Relaxed structures: R3m InSe(0001) on R-3m RbTmO2(0001)

3 cells of InSe(0001) on 4 of RbTmO2(0001), with [1-100] along [1-210]; the film is strained by −2.3% and −2.3% in the plane and +1.7% along its normal. The learned potential PET-MAD placed the film on the substrate, for up to three pairs of terminations. DFT then relaxed up to 6 Å on each side of the interface, with the rest of the substrate held and the rest of the film rigid, and the same atoms of each slab alone.

The interface (18 In, 24 O, 12 Rb, 18 Se and 12 Tm atoms), relaxed in r2SCAN+rVV10:
84
Lattice="-6.8065 0 0 3.4033 -5.8946 0 0 0 60.48" pbc="T T F"
Rb -1.828 -3.022 7.838
Rb -3.53 -0.075 7.838
O -0.064 -3.964 9.687
O -1.765 -1.016 9.687
O -3.363 -3.903 9.792
O -5.065 -0.956 9.792
Tm 1.707 -4.907 10.798
Tm 0.005 -1.96 10.798
Tm -1.715 -4.917 10.946
Tm -3.417 -1.97 10.946
O 1.664 -2.966 12.037
O -0.038 -0.019 12.037
O 0.022 -5.878 12.09
O -1.68 -2.93 12.09
Rb -3.403 -3.93 14.142
Rb 0 -3.93 14.142
Rb -5.105 -0.982 14.142
Rb -1.702 -0.982 14.142
O -1.702 -4.912 16.249
O 1.702 -4.912 16.249
O -3.403 -1.965 16.249
O 0 -1.965 16.249
Tm -1.702 -2.947 17.372
Tm 1.702 -2.947 17.372
Tm -3.403 0 17.372
Tm 0 0 17.372
O -3.403 -3.93 18.495
O 0 -3.93 18.495
O -5.105 -0.982 18.495
O -1.702 -0.982 18.495
Rb -1.702 -4.912 20.602
Rb 1.702 -4.912 20.602
Rb -3.403 -1.965 20.602
Rb 0 -1.965 20.602
O -3.371 -5.878 22.721
O -1.724 -2.962 22.671
O -5.073 -2.93 22.722
O -3.426 -0.014 22.671
Tm 0.011 -3.925 23.774
Tm -1.691 -0.978 23.771
Tm -3.414 -3.938 23.903
Tm -5.116 -0.99 23.902
O 1.659 -4.941 24.867
O -0.043 -1.991 24.867
O -1.641 -4.879 24.965
O -3.344 -1.933 24.963
Rb 0.112 -5.844 26.834
Rb -1.593 -2.879 26.836
Se -4.063 -2.376 29.937
Se -0.668 -0.416 29.945
Se -0.66 -4.349 30.044
In -2.969 -4.343 31.316
In 0.49 -2.35 31.316
In -2.914 -0.452 31.331
In -2.937 -4.349 34.101
In 0.473 -2.38 34.1
In -2.931 -0.423 34.108
Se -0.663 -4.348 35.411
Se -4.067 -2.383 35.411
Se -0.663 -0.418 35.411
Se 1.608 -4.346 38.563
Se -1.796 -2.381 38.563
Se -5.199 -0.416 38.563
In -0.662 -4.346 39.883
In -4.065 -2.381 39.883
In -0.662 -0.416 39.883
In -0.663 -4.349 42.667
In -4.066 -2.384 42.667
In -0.663 -0.419 42.667
Se 1.606 -4.348 43.987
Se -1.798 -2.383 43.987
Se -5.201 -0.418 43.987
Se -2.93 -4.346 47.14
Se 0.473 -2.381 47.14
Se -2.93 -0.416 47.14
In 1.607 -4.346 48.46
In -1.796 -2.381 48.46
In -5.199 -0.416 48.46
In 1.605 -4.35 51.246
In -1.798 -2.385 51.246
In -5.201 -0.42 51.246
Se -2.933 -4.351 52.566
Se 0.471 -2.386 52.566
Se -2.933 -0.421 52.566

The strained slab of R3m InSe(0001) alone (18 In and 18 Se atoms), relaxed in r2SCAN+rVV10:
36
Lattice="-6.8065 0 0 3.4033 -5.8946 0 0 0 35.84" pbc="T T F"
Se -0.644 -4.34 6.633
Se -4.046 -2.374 6.633
Se -0.643 -0.411 6.633
In -2.912 -4.34 7.953
In 0.491 -2.376 7.953
In -2.912 -0.41 7.953
In -2.911 -4.337 10.736
In 0.492 -2.373 10.736
In -2.911 -0.408 10.736
Se -0.642 -4.337 12.053
Se -4.046 -2.372 12.053
Se -0.643 -0.407 12.053
Se 1.629 -4.335 15.205
Se -1.775 -2.37 15.205
Se -5.178 -0.406 15.205
In -0.641 -4.335 16.525
In -4.044 -2.37 16.525
In -0.641 -0.405 16.525
In -0.642 -4.338 19.309
In -4.046 -2.373 19.309
In -0.642 -0.408 19.309
Se 1.626 -4.337 20.629
Se -1.777 -2.372 20.629
Se -5.18 -0.407 20.629
Se -2.909 -4.335 23.782
Se 0.494 -2.37 23.782
Se -2.909 -0.406 23.782
In 1.628 -4.335 25.102
In -1.775 -2.37 25.102
In -5.178 -0.405 25.102
In 1.626 -4.339 27.888
In -1.777 -2.374 27.888
In -5.181 -0.409 27.888
Se -2.912 -4.34 29.207
Se 0.492 -2.375 29.207
Se -2.912 -0.41 29.207
